Relaxed structures from a DFT study of interstitial H in amorphous Ga-Zn oxide (Ga:Zn = 1:1)

They can include metastable forms and reference structures, such as a clean host or a free molecule. Learned potentials proposed many of the starting structures, and made any amorphous part.

A periodic cell (Ga36HO90Zn36, charge -1), relaxed in r2SCAN:
163
Lattice="12.65 0 0 0 12.65 0 0 0 12.65" pbc="T T T"
O 7.889 7.175 0.09
O 7.234 9.993 0.07
O 5.406 3.42 0.156
Zn 10.758 0.163 0.423
O 10.243 9.185 0.394
O 5.571 0.497 0.503
Ga 6.536 8.369 0.579
O 11.191 6.552 0.699
Ga 9.245 3.145 0.832
Ga 3.916 12.313 0.776
O 4.261 10.509 0.915
O 10.708 2.005 1.038
Ga 3.967 4.234 0.971
O 2.585 2.992 1.135
Zn 9.546 7.477 1.075
Ga 6.168 2.103 1.203
Zn 2.562 9.459 1.189
O 1.151 5.86 1.307
Zn 11.729 9.9 1.286
O 0.95 10.612 1.281
O 7.888 2.27 1.806
O 9.635 4.601 1.879
Ga 12.045 5.594 2.005
O 11.366 11.845 2.046
O 4.011 5.638 2.127
O 0.622 1.181 2.319
O 3.326 0.287 2.409
O 6.17 8.337 2.389
Ga 2.377 1.834 2.544
Ga 11.717 2.237 2.504
Ga 2.361 6.401 2.546
Ga 0.526 11.979 2.46
O 2.404 8.236 2.671
O 5.219 2.473 2.782
O 12.374 3.927 2.801
Zn 5.506 6.618 2.975
O 9.135 7.255 3
O 6.362 11.936 3.043
O 11.713 9.232 3.138
Zn 5.323 10.2 3.096
O 6.757 5.133 3.206
Ga 8.615 5.396 3.157
Zn 5.042 0.551 3.419
Zn 10.362 11.135 3.492
Zn 8.47 1.854 3.688
O 11.83 6.459 3.672
O 8.85 10.078 3.673
Zn 0.912 9.275 3.771
Ga 10.683 7.916 3.899
Zn 7.706 8.525 3.912
Ga 6.03 3.616 4.024
O 10.681 2.205 4.069
O 1.047 11.261 4.066
O 9.089 0.118 4.153
O 2.283 2.498 4.228
O 2 5.635 4.197
O 3.725 10.275 4.213
Zn 1.042 3.911 4.293
Ga 7.669 11.419 4.285
Zn 3.389 8.479 4.62
O 6.483 9.85 4.717
Zn 10.95 4.097 4.763
O 9.256 4.839 4.76
O 4.644 6.958 4.784
O 7.29 2.723 4.992
O 4.307 0.73 5.215
O 4.616 3.845 5.226
Zn 0.468 6.497 5.228
Ga 10.628 0.795 5.337
O 1.539 8.254 5.321
O 11.165 11.611 5.258
Zn 3.519 5.451 5.402
O 7.555 7.283 5.405
Ga 3.575 2.368 5.55
Zn 3.398 11.538 5.566
O 12.539 4.448 5.733
O 10.613 8.38 5.689
Ga 0.353 11.793 5.692
O 12.53 1.03 5.957
Ga 5.952 6.957 6.149
O 7.293 12.047 6.079
Zn 8.444 5.782 6.212
Zn 5.699 0.353 6.519
Zn 6.226 10.062 6.537
Zn 10.77 10.157 6.586
O 1.946 12.245 6.686
O 9.664 1.266 6.824
Zn 7.113 3.279 6.908
O 6.585 5.324 7.026
O 2.578 2.531 7.138
O 0.141 10.418 7.101
O 4.727 11.259 7.074
Ga 1.194 1.254 7.245
O 12.571 6.845 7.185
Zn 0.993 8.574 7.152
O 3.13 5.622 7.263
Ga 10.803 7.387 7.255
Ga 8.587 12.472 7.311
O 9.871 5.865 7.438
O 5.192 8.102 7.358
O 5.867 1.953 7.546
Zn 12.552 4.851 7.602
O 9.505 10.971 7.728
Zn 3.487 7.284 8.234
O 7.061 9.85 8.225
Ga 2.951 4.087 8.292
Zn 9.956 2.171 8.547
O 10.387 8.655 8.494
Ga 1.073 11.268 8.554
O 8.438 3.491 8.7
O 2.143 8.572 8.664
O 0.493 0.458 8.806
Zn 5.933 5.367 8.849
O 7.928 0.483 8.889
O 11.326 3.726 8.866
O 1.251 4.234 8.899
Ga 8.759 9.568 8.858
Ga 4.406 11.132 8.862
Zn 9.79 4.958 9.102
Ga 6.033 8.513 9.104
Ga 6.274 1.2 9.181
O 4.479 4.155 9.279
O 2.689 11.561 9.367
O 4.96 6.934 9.62
O 5.011 0.019 9.688
O 7.712 8.033 9.807
O 10.401 0.917 9.92
O 4.884 9.726 9.93
O 0.373 10.3 9.984
Zn 11.285 9.459 10.107
Ga 0.014 3.709 10.163
Zn 3.245 0.502 10.345
Ga 12.117 0.708 10.399
Ga 1.428 8.592 10.424
O 6.288 2.455 10.526
Ga 7.776 3.538 10.485
O 7.063 5.251 10.474
O 9.495 10.315 10.452
Zn 8.935 12.435 10.48
O 9.869 6.145 10.652
O 3.167 2.338 10.777
O 12.317 7.963 10.865
H 7.187 12.054 10.868
Ga 4.655 3.358 10.97
Ga 8.12 6.686 10.97
O 2.374 7.032 10.953
O 0.289 2.206 11.13
Ga 4.149 6.695 11.258
O 12.595 5.038 11.4
Ga 11.467 6.49 11.526
O 9.005 3.234 11.718
Zn 4.248 9.684 11.718
O 2.276 9.576 11.827
O 12.172 12.238 11.832
O 3.644 4.99 11.911
Zn 1.156 11.212 11.882
Zn 1.627 5.68 12.077
O 2.554 0.057 12.232
Zn 1.887 2.013 12.202
Ga 9.011 10.247 12.267
O 4.963 7.912 12.364
Zn 6.925 11.975 12.46
O 9.059 12.085 12.548

A periodic cell (Ga36HO90Zn36, charge -1), relaxed in HSE06:
163
Lattice="12.65 0 0 0 12.65 0 0 0 12.65" pbc="T T T"
O 7.888 7.181 0.085
O 7.242 9.99 0.072
O 5.393 3.414 0.153
Zn 10.764 0.163 0.424
O 10.243 9.175 0.39
O 5.578 0.494 0.519
Ga 6.539 8.372 0.58
O 11.186 6.523 0.691
Ga 9.236 3.141 0.841
Ga 3.921 12.316 0.772
O 4.251 10.517 0.895
Ga 3.961 4.234 0.962
O 10.697 2.003 1.05
O 2.582 2.992 1.131
Zn 9.547 7.464 1.072
Ga 6.163 2.108 1.199
Zn 2.561 9.475 1.191
O 1.158 5.867 1.309
Zn 11.717 9.897 1.302
O 0.943 10.618 1.282
O 7.88 2.257 1.802
O 9.603 4.595 1.886
Ga 12.061 5.604 2.003
O 11.361 11.837 2.047
O 4.007 5.638 2.115
O 0.615 1.176 2.321
O 3.326 0.299 2.396
O 6.174 8.333 2.387
Ga 2.366 1.833 2.534
Ga 11.715 2.239 2.503
Ga 2.367 6.406 2.544
Ga 0.514 11.976 2.461
O 2.4 8.236 2.668
O 5.224 2.477 2.777
O 12.367 3.93 2.787
Zn 5.503 6.615 2.976
O 9.145 7.251 3.002
O 11.711 9.226 3.143
Zn 5.335 10.197 3.126
O 6.357 11.937 3.067
O 6.754 5.132 3.213
Ga 8.609 5.399 3.166
Zn 5.035 0.56 3.411
Zn 10.354 11.151 3.507
Zn 8.455 1.841 3.686
O 11.838 6.467 3.663
O 8.845 10.089 3.669
Zn 0.909 9.278 3.772
Ga 10.685 7.913 3.901
Zn 7.713 8.531 3.912
Ga 6.025 3.616 4.019
O 10.698 2.196 4.074
O 1.035 11.264 4.064
O 9.091 0.121 4.169
O 2.278 2.506 4.212
O 2.006 5.638 4.191
O 3.731 10.266 4.228
Zn 1.037 3.923 4.277
Ga 7.669 11.419 4.294
Zn 3.375 8.472 4.622
O 6.497 9.851 4.733
Zn 10.945 4.088 4.754
O 9.259 4.847 4.762
O 4.643 6.956 4.788
O 7.283 2.729 4.984
O 4.309 0.737 5.213
O 4.609 3.834 5.218
Zn 0.467 6.497 5.224
Ga 10.636 0.798 5.347
O 1.531 8.254 5.323
O 11.17 11.618 5.266
Zn 3.523 5.447 5.401
O 7.543 7.276 5.394
Ga 3.56 2.364 5.534
Zn 3.41 11.541 5.573
O 12.535 4.453 5.721
O 10.609 8.38 5.686
Ga 0.356 11.797 5.694
O 12.534 1.026 5.968
Ga 5.951 6.955 6.149
O 7.297 12.053 6.084
Zn 8.439 5.789 6.208
Zn 5.699 0.358 6.518
Zn 6.234 10.076 6.549
Zn 10.775 10.162 6.591
O 1.946 12.248 6.674
O 9.673 1.256 6.83
Zn 7.08 3.279 6.901
O 6.579 5.322 7.025
O 2.577 2.525 7.128
O 0.149 10.426 7.104
O 4.734 11.265 7.081
Ga 1.202 1.243 7.245
O 12.556 6.845 7.178
Zn 0.984 8.571 7.155
O 3.135 5.616 7.262
Ga 10.795 7.391 7.25
Ga 8.591 12.471 7.314
O 9.846 5.892 7.449
O 5.2 8.088 7.367
O 5.876 1.94 7.565
Zn 12.553 4.851 7.59
O 9.496 10.965 7.724
Zn 3.493 7.279 8.242
O 7.07 9.834 8.228
Ga 2.953 4.082 8.281
O 10.389 8.662 8.485
Zn 9.952 2.173 8.552
Ga 1.068 11.268 8.563
O 8.441 3.49 8.719
O 2.129 8.549 8.668
O 0.498 0.456 8.805
O 7.933 0.475 8.89
O 11.331 3.739 8.858
O 1.254 4.224 8.882
Zn 5.929 5.368 8.856
Ga 8.762 9.566 8.86
Ga 4.409 11.132 8.863
Zn 9.788 4.959 9.096
Ga 6.036 8.511 9.106
Ga 6.287 1.191 9.197
O 4.473 4.153 9.276
O 2.692 11.566 9.346
O 4.962 6.934 9.629
O 5.022 0.01 9.691
O 7.711 8.03 9.809
O 10.411 0.921 9.92
O 4.883 9.723 9.921
O 0.373 10.297 9.984
Ga 0.018 3.718 10.147
Zn 11.288 9.447 10.101
Zn 3.264 0.496 10.348
Ga 12.123 0.719 10.395
Ga 1.425 8.588 10.427
O 6.285 2.461 10.522
Ga 7.774 3.539 10.492
O 7.07 5.251 10.474
O 9.495 10.305 10.452
Zn 8.948 12.431 10.483
O 9.866 6.144 10.654
O 3.175 2.335 10.772
O 12.317 7.956 10.868
H 7.182 12.091 10.88
Ga 4.654 3.358 10.963
Ga 8.119 6.686 10.97
O 2.384 7.044 10.971
O 0.294 2.219 11.111
Ga 4.154 6.697 11.265
O 12.605 5.048 11.377
Ga 11.464 6.483 11.52
O 8.984 3.233 11.735
Zn 4.237 9.673 11.709
O 2.267 9.575 11.824
O 12.186 12.259 11.829
O 3.651 4.993 11.908
Zn 1.16 11.218 11.888
Zn 1.627 5.687 12.075
O 2.567 0.061 12.226
Zn 1.893 2.013 12.188
Ga 9.014 10.234 12.264
O 4.973 7.913 12.361
Zn 6.948 11.977 12.485
O 9.072 12.066 12.55

A periodic cell (Ga36HO90Zn36, charge -1), relaxed in r2SCAN:
163
Lattice="12.65 0 0 0 12.65 0 0 0 12.65" pbc="T T T"
O 5.423 3.512 0.117
O 7.876 7.204 0.067
O 7.194 10.044 0.25
Ga 4.046 12.267 0.307
Zn 10.68 0.137 0.405
O 5.75 0.574 0.423
O 10.163 9.231 0.371
Ga 6.505 8.351 0.624
O 11.188 6.605 0.677
Ga 9.303 3.181 0.822
Ga 3.955 4.284 0.92
O 10.704 1.974 1.03
Zn 7.098 11.924 0.974
Ga 6.208 2.193 1.14
O 2.582 3.044 1.09
Zn 9.527 7.505 1.067
Zn 2.487 9.334 1.129
H 4.743 10.315 1.091
Zn 11.7 9.856 1.234
O 0.896 10.562 1.211
O 1.096 5.809 1.291
O 7.928 2.355 1.8
O 4.174 10.06 1.833
O 9.753 4.625 1.889
Ga 11.957 5.54 1.973
O 11.329 11.826 2.001
O 3.444 0.248 2.067
O 3.972 5.662 2.102
O 0.65 1.135 2.238
Ga 2.448 1.739 2.384
O 6.292 8.16 2.437
Ga 0.507 11.943 2.378
Ga 11.746 2.182 2.485
Ga 2.291 6.35 2.548
O 5.252 2.458 2.735
O 2.266 8.177 2.704
O 12.375 3.884 2.783
O 6.591 12.041 2.89
Zn 5.5 6.518 2.987
O 9.163 7.235 2.993
Ga 8.645 5.386 3.144
O 11.677 9.221 3.119
Zn 5.035 0.462 3.193
O 6.799 5.066 3.193
Zn 5.156 9.973 3.425
Zn 10.457 11.037 3.51
O 8.864 10.083 3.6
Zn 8.51 1.876 3.668
O 11.802 6.401 3.661
Zn 0.887 9.262 3.764
Ga 10.698 7.881 3.912
Zn 7.728 8.529 3.855
Ga 6.061 3.55 4.007
O 1.028 11.253 4.003
O 9.147 0.135 4.119
O 10.699 2.192 4.053
O 2.308 2.384 4.097
Zn 1.08 3.817 4.237
O 2.006 5.558 4.201
Ga 7.759 11.45 4.259
Zn 10.986 4.093 4.694
Zn 3.227 8.28 4.748
O 6.537 9.954 4.693
O 3.684 10.072 4.68
O 9.277 4.825 4.753
O 4.623 6.886 4.783
O 7.313 2.679 5.007
O 4.394 0.664 5.072
O 4.628 3.77 5.194
Zn 0.436 6.403 5.22
Ga 10.602 0.783 5.334
O 1.372 8.169 5.328
O 11.178 11.6 5.262
Ga 3.583 2.277 5.423
Zn 3.53 5.357 5.404
O 7.521 7.317 5.364
Ga 0.374 11.814 5.644
O 12.577 4.393 5.695
O 10.614 8.386 5.698
Zn 3.44 11.565 5.731
O 12.504 1.045 5.946
Zn 8.425 5.813 6.149
Ga 5.934 6.955 6.133
O 7.389 12.052 6.068
Zn 5.821 0.448 6.386
Zn 6.218 10.111 6.521
Zn 10.814 10.166 6.612
O 1.928 12.312 6.655
O 9.645 1.246 6.85
Zn 7.171 3.308 6.917
O 2.623 2.515 7.038
O 6.581 5.331 6.998
O 0.179 10.438 7.077
O 4.86 11.416 7.116
Ga 1.178 1.312 7.218
O 12.526 6.795 7.217
Zn 0.946 8.542 7.17
O 3.122 5.625 7.254
Ga 10.783 7.394 7.274
O 5.182 8.108 7.337
Ga 8.591 12.458 7.404
O 9.75 5.949 7.463
O 6.003 1.922 7.565
Zn 12.593 4.829 7.563
O 9.565 10.983 7.774
Ga 2.991 4.056 8.241
Zn 3.487 7.293 8.238
O 7.107 9.809 8.157
Zn 10.044 2.253 8.475
O 10.424 8.677 8.527
Ga 1.093 11.313 8.518
O 8.469 3.482 8.684
O 2.117 8.563 8.655
O 0.519 0.513 8.8
O 11.329 3.798 8.826
O 1.271 4.104 8.819
Zn 5.944 5.411 8.831
Ga 8.778 9.565 8.852
Ga 4.474 11.221 8.872
O 7.865 0.257 9.06
Zn 9.781 5.005 9.096
Ga 6.035 8.534 9.076
Ga 6.293 1.201 9.224
O 4.529 4.151 9.209
O 2.726 11.628 9.266
O 4.968 6.963 9.628
O 5.032 0.06 9.81
O 7.713 8.113 9.85
O 4.866 9.74 9.845
O 10.439 1.012 9.867
O 0.402 10.371 9.97
Ga 0.017 3.755 10.127
Zn 11.303 9.544 10.123
Zn 3.185 0.584 10.266
Ga 12.14 0.756 10.393
O 7.12 5.286 10.414
Ga 1.446 8.657 10.431
O 6.326 2.502 10.522
Ga 7.816 3.567 10.47
O 9.459 10.376 10.461
Zn 9.113 12.449 10.484
O 9.89 6.209 10.63
O 3.178 2.429 10.723
Ga 4.682 3.427 10.933
O 12.325 8.074 10.924
Ga 8.138 6.726 10.955
O 2.361 7.097 10.971
O 0.242 2.275 11.135
O 12.624 5.13 11.306
Ga 4.146 6.854 11.286
Ga 11.483 6.564 11.507
Zn 4.285 10.108 11.646
O 9.054 3.332 11.714
O 2.314 9.642 11.82
O 12.045 12.217 11.771
O 3.673 5.089 11.876
Zn 1.129 11.274 11.873
O 2.401 0.19 12.105
Zn 1.879 2.115 12.149
Zn 1.642 5.718 12.078
Ga 8.902 10.26 12.244
O 4.938 8.134 12.332
O 8.875 12.136 12.494

A periodic cell (Ga36HO90Zn36, charge -1), relaxed in HSE06:
163
Lattice="12.65 0 0 0 12.65 0 0 0 12.65" pbc="T T T"
O 5.413 3.511 0.109
O 7.873 7.212 0.064
O 7.201 10.047 0.261
Ga 4.056 12.269 0.311
Zn 10.685 0.14 0.407
O 5.752 0.587 0.415
O 10.16 9.228 0.368
Ga 6.509 8.357 0.625
O 11.182 6.58 0.67
Ga 9.297 3.185 0.83
Ga 3.95 4.278 0.914
O 10.695 1.976 1.041
Zn 7.107 11.941 0.962
Ga 6.205 2.201 1.132
O 2.579 3.039 1.083
Zn 9.529 7.496 1.063
Zn 2.484 9.351 1.136
H 4.746 10.318 1.107
O 0.889 10.568 1.216
O 1.102 5.817 1.296
Zn 11.687 9.858 1.251
O 7.921 2.356 1.794
O 4.171 10.068 1.838
O 9.726 4.625 1.897
Ga 11.974 5.554 1.974
O 11.323 11.819 2.005
O 3.452 0.263 2.064
O 3.969 5.656 2.095
O 0.644 1.13 2.244
Ga 2.44 1.738 2.377
O 6.282 8.156 2.435
Ga 0.495 11.941 2.384
Ga 11.746 2.187 2.484
Ga 2.298 6.352 2.549
O 5.252 2.476 2.722
O 2.263 8.174 2.706
O 12.369 3.89 2.769
O 6.647 12.131 2.881
Zn 5.496 6.51 2.989
O 9.163 7.241 2.995
O 11.671 9.219 3.128
Zn 5.045 0.478 3.182
O 6.798 5.069 3.205
Ga 8.64 5.394 3.151
Zn 5.118 9.911 3.442
Zn 10.462 11.041 3.531
O 8.864 10.093 3.608
Zn 8.487 1.848 3.655
O 11.801 6.412 3.652
Zn 0.883 9.259 3.765
Ga 10.692 7.882 3.916
Zn 7.72 8.546 3.85
Ga 6.057 3.551 4.002
O 1.014 11.251 4.004
O 9.169 0.14 4.137
O 10.723 2.189 4.059
O 2.305 2.393 4.084
Zn 1.073 3.827 4.224
O 2.009 5.562 4.198
Ga 7.765 11.468 4.241
Zn 10.974 4.086 4.683
O 3.669 10.043 4.704
O 6.529 9.994 4.668
O 9.28 4.854 4.76
O 4.616 6.878 4.789
Zn 3.2 8.255 4.773
O 7.31 2.684 4.995
O 4.398 0.668 5.064
O 4.623 3.755 5.187
Zn 0.424 6.399 5.215
Ga 10.617 0.788 5.342
O 1.351 8.164 5.335
O 11.185 11.603 5.278
Ga 3.571 2.269 5.41
Zn 3.531 5.343 5.406
O 7.494 7.336 5.361
Ga 0.379 11.812 5.65
O 12.568 4.398 5.684
O 10.608 8.385 5.699
Zn 3.459 11.56 5.733
O 12.512 1.037 5.96
Zn 8.417 5.845 6.144
Ga 5.924 6.951 6.138
O 7.399 12.06 6.064
Zn 5.825 0.459 6.38
Zn 6.273 10.162 6.508
Zn 10.818 10.171 6.627
O 1.936 12.307 6.637
O 9.659 1.241 6.857
Zn 7.151 3.313 6.907
O 2.625 2.502 7.032
O 6.577 5.33 6.996
O 0.187 10.44 7.088
O 4.879 11.421 7.113
Ga 1.192 1.291 7.22
O 12.507 6.789 7.216
Zn 0.932 8.533 7.182
O 3.119 5.608 7.254
Ga 10.774 7.398 7.273
O 5.168 8.072 7.355
Ga 8.6 12.462 7.402
O 9.711 5.988 7.484
O 6.015 1.916 7.571
Zn 12.597 4.824 7.553
O 9.552 10.98 7.777
O 7.124 9.759 8.128
Ga 2.991 4.042 8.237
Zn 3.484 7.275 8.255
Zn 10.042 2.256 8.483
O 10.429 8.688 8.519
Ga 1.091 11.305 8.532
O 8.474 3.481 8.7
O 2.099 8.533 8.668
O 0.53 0.503 8.802
O 11.331 3.81 8.822
O 1.272 4.092 8.808
Zn 5.937 5.411 8.838
Ga 8.78 9.557 8.856
Ga 4.482 11.22 8.862
O 7.867 0.251 9.055
Zn 9.777 5.008 9.09
Ga 6.033 8.524 9.067
Ga 6.303 1.199 9.228
O 4.522 4.148 9.209
O 2.736 11.624 9.24
O 4.967 6.961 9.647
O 5.041 0.055 9.797
O 4.887 9.747 9.833
O 10.45 1.004 9.862
O 7.707 8.116 9.858
O 0.403 10.364 9.977
Ga 0.02 3.761 10.115
Zn 11.305 9.529 10.123
Zn 3.204 0.569 10.27
Ga 12.148 0.76 10.389
O 7.13 5.288 10.409
Ga 1.444 8.652 10.443
O 6.325 2.507 10.514
Ga 7.814 3.57 10.476
O 9.455 10.365 10.463
Zn 9.124 12.435 10.47
O 9.887 6.211 10.633
O 3.186 2.422 10.712
Ga 4.68 3.422 10.928
O 12.324 8.063 10.928
Ga 8.137 6.728 10.955
O 2.367 7.108 10.998
O 0.247 2.281 11.116
O 12.631 5.134 11.29
Ga 4.147 6.854 11.299
Ga 11.481 6.554 11.503
Zn 4.288 10.097 11.637
O 9.036 3.334 11.728
O 2.312 9.643 11.821
O 12.057 12.234 11.771
O 3.672 5.09 11.879
Zn 1.136 11.279 11.884
O 2.417 0.19 12.1
Zn 1.886 2.11 12.131
Zn 1.641 5.717 12.078
Ga 8.902 10.257 12.246
O 4.946 8.132 12.337
O 8.887 12.129 12.484

A periodic cell (Ga36HO90Zn36, charge -1), relaxed in r2SCAN:
163
Lattice="12.65 0 0 0 12.65 0 0 0 12.65" pbc="T T T"
O 5.388 3.426 0.104
O 7.118 9.98 0.064
O 7.798 6.959 0.202
Zn 10.726 0.035 0.421
O 9.928 9.112 0.395
O 0.069 9.342 0.461
O 5.36 0.478 0.568
Ga 6.554 8.28 0.578
O 11.138 6.49 0.681
Ga 9.202 3.06 0.805
Ga 3.954 4.237 0.931
Zn 1.965 9.168 0.924
Zn 6.383 11.55 0.932
Ga 3.475 12.129 0.937
O 4.513 10.578 1.012
O 10.621 1.867 1.103
Ga 6.087 2.048 1.13
O 2.548 3.021 1.113
Zn 9.468 7.385 1.134
O 1.205 5.95 1.273
O 1.771 11.143 1.361
O 7.818 2.204 1.739
Zn 11.298 9.497 1.748
O 9.598 4.475 1.899
Ga 12.127 5.665 1.99
O 11.433 11.589 1.961
O 4.032 5.63 2.086
O 0.531 1.185 2.395
O 6.176 8.315 2.382
Ga 0.547 11.959 2.414
O 3.279 0.384 2.536
Ga 2.28 1.89 2.544
Ga 11.663 2.299 2.503
Ga 2.431 6.467 2.534
O 2.51 8.283 2.489
O 12.396 3.963 2.734
O 5.211 2.518 2.751
Zn 5.531 6.58 2.93
O 6.328 11.888 2.957
O 9.093 7.188 3.057
Zn 5.169 10.019 3.088
O 6.77 5.114 3.243
Ga 8.624 5.348 3.151
Zn 5.04 0.606 3.332
Zn 10.232 11.344 3.426
Zn 8.456 1.919 3.621
O 11.91 6.566 3.628
O 8.806 10.146 3.649
Ga 10.806 8.125 3.68
Zn 1.877 9.537 3.841
Zn 7.745 8.519 3.915
Ga 6.022 3.605 4.022
O 9.014 0.16 4.109
O 10.647 2.252 4.094
O 0.935 11.202 4.05
O 2.244 2.554 4.236
O 2.022 5.685 4.164
Zn 1.019 3.993 4.257
Ga 7.6 11.413 4.289
O 3.687 10.174 4.408
O 4.736 6.847 4.724
O 6.417 9.86 4.676
O 9.196 4.752 4.781
Zn 10.927 4.137 4.863
O 7.258 2.661 4.985
Zn 0.545 6.663 5.143
O 4.384 0.745 5.202
O 4.626 3.821 5.248
O 11.123 11.686 5.194
Ga 10.593 0.856 5.356
Zn 3.531 5.433 5.366
O 1.781 8.289 5.39
Zn 3.768 8.488 5.413
Ga 3.561 2.359 5.507
O 7.602 7.431 5.539
O 10.732 8.443 5.568
Zn 3.475 11.617 5.648
O 12.546 4.466 5.723
Ga 0.323 11.828 5.67
O 12.477 1.052 6.01
Ga 5.983 6.907 6.127
O 7.317 11.983 6.11
Zn 8.492 5.86 6.157
Zn 10.738 10.186 6.441
Zn 5.768 0.383 6.506
Zn 6.233 9.985 6.536
O 1.944 12.305 6.595
O 9.589 1.258 6.849
Zn 7.231 3.248 6.886
O 6.646 5.33 7.003
O 4.91 8.152 7.024
O 2.62 2.518 7.136
O 12.635 6.919 7.103
Ga 10.855 7.431 7.13
Zn 0.996 8.67 7.118
O 0.12 10.486 7.083
O 4.813 11.264 7.115
Ga 1.208 1.28 7.232
O 3.166 5.595 7.241
O 9.96 5.882 7.34
Ga 8.586 12.434 7.382
O 6.057 1.891 7.612
Zn 0.01 4.946 7.559
O 9.479 10.885 7.657
O 7.099 9.448 8.134
Zn 3.465 7.277 8.179
Ga 3.006 4.066 8.282
Zn 10.094 2.274 8.459
O 10.389 8.561 8.492
O 2.176 8.616 8.616
Ga 1.075 11.296 8.554
O 8.502 3.498 8.655
O 0.55 0.486 8.8
O 11.384 3.806 8.81
Zn 5.994 5.356 8.806
Ga 8.806 9.505 8.826
O 1.307 4.287 8.878
Ga 4.436 11.118 8.894
Zn 9.826 5.027 9.025
O 7.905 0.174 9.059
Ga 6.345 1.126 9.253
O 4.541 4.186 9.265
O 2.723 11.598 9.274
Ga 6.117 8.532 9.412
O 5.019 6.983 9.519
O 10.511 0.987 9.785
O 5.097 12.6 9.787
O 0.367 10.285 9.942
O 4.941 9.775 10.033
Ga 0.057 3.758 10.121
Zn 11.288 9.435 10.07
O 7.754 8.153 10.171
Zn 3.327 0.471 10.39
Ga 12.191 0.771 10.387
Ga 7.847 3.527 10.446
O 7.109 5.236 10.423
Ga 1.474 8.652 10.357
O 9.506 10.334 10.388
O 6.364 2.44 10.528
Zn 9.203 12.446 10.473
O 9.873 6.122 10.631
O 3.207 2.361 10.669
Ga 4.707 3.342 10.934
O 2.401 7.082 10.899
O 12.332 7.947 10.857
O 0.323 2.273 11.11
Ga 8.146 6.618 11.075
Ga 4.167 6.699 11.185
O 12.638 5.068 11.373
Ga 11.457 6.463 11.517
O 9.079 3.244 11.681
O 2.36 9.668 11.712
O 12.132 12.271 11.783
O 3.639 5.019 11.867
Zn 4.301 9.721 11.88
Zn 1.663 5.718 12.044
Zn 1.048 11.193 11.98
O 2.505 0.127 12.139
Zn 1.955 2.061 12.137
Ga 8.873 10.268 12.184
O 5.022 7.889 12.273
H 12.424 8.732 12.407
O 8.996 12.105 12.382
